Relaxed surfaces of MoN2Zn (P63mc)

Miller indices refer to the conventional cell with roughly a = 2.9 Å, c = 11.5 Å. A slab's termination, or an adsorbate's site, needn't be the most stable one. Unless it was free, the lattice is the bulk crystal's, which may come from another functional.

A (10-12) slab (20 Mo, 40 N and 20 Zn atoms), relaxed in r2SCAN with the first 28 atoms held:
80
Lattice="5.854 0 0 0 12.3565 0 0 0 26.1384" pbc="T T F"
N 0 7.731 11.143
N 2.927 7.731 11.143
Zn 0 11.844 11.14
Zn 2.927 11.844 11.14
N 0 1.206 11.913
N 2.927 1.206 11.913
N 0 10.044 12.183
N 2.927 10.044 12.183
Zn 1.463 4.973 12.681
Zn 4.39 4.973 12.681
N 0 3.519 12.954
N 2.927 3.519 12.954
Mo 1.463 1.963 13.18
Mo 4.39 1.963 13.18
Mo 0 8.141 13.18
Mo 2.927 8.141 13.18
N 1.463 6.691 13.454
N 4.39 6.691 13.454
Zn 1.463 10.804 13.452
Zn 4.39 10.804 13.452
N 1.463 0.166 14.225
N 4.39 0.166 14.225
N 1.463 9.004 14.495
N 4.39 9.004 14.495
Zn 0 3.933 14.993
Zn 2.927 3.933 14.993
N 1.463 2.479 15.265
N 4.39 2.479 15.265
N 5.849 3.472 7.452
N 5.851 11.941 7.686
N 2.932 11.959 7.677
Zn 4.354 7.064 8.134
Zn 4.399 0.812 8.222
N 2.92 5.584 8.239
Zn 1.48 7.136 8.164
Zn 1.458 0.777 8.265
N 0.017 5.836 8.458
Mo 1.392 4.105 8.566
Mo 4.463 4.101 8.569
N 4.38 8.919 8.593
N 1.474 9.005 8.627
Mo 2.989 10.442 8.688
Mo 5.791 10.419 8.685
N 1.477 2.269 9.527
N 4.375 2.268 9.526
N 1.462 11.061 9.991
N 4.393 11.052 10.034
Zn 2.924 6.014 10.3
Zn 5.853 6.021 10.41
N 1.469 4.535 10.632
N 4.385 4.537 10.632
Mo 0 2.974 10.843
Mo 2.926 2.982 10.831
Mo 4.393 9.142 10.895
Mo 1.461 9.163 10.876
Mo 2.94 0.948 15.479
Mo 5.844 0.945 15.477
Mo 1.459 7.122 15.496
Mo 4.388 7.114 15.466
N 2.926 5.655 15.698
N 5.848 5.655 15.703
Zn 0.018 9.646 15.875
Zn 2.882 9.654 15.908
N -0.001 11.46 16.412
N 2.929 11.468 16.439
N 2.94 7.886 16.812
N 5.828 7.889 16.817
N 0.027 1.299 17.649
Zn 4.392 2.719 17.606
Mo 2.958 5.941 17.625
Mo 5.812 5.954 17.628
N 2.919 1.299 17.67
Mo 4.402 11.993 17.74
Mo 1.459 12.243 17.651
Zn 1.477 2.803 17.902
N 4.386 4.617 17.928
N 1.455 4.726 18.141
Zn 4.295 8.396 18.294
N 4.419 10.417 18.717
Zn 0.547 10.214 19.001
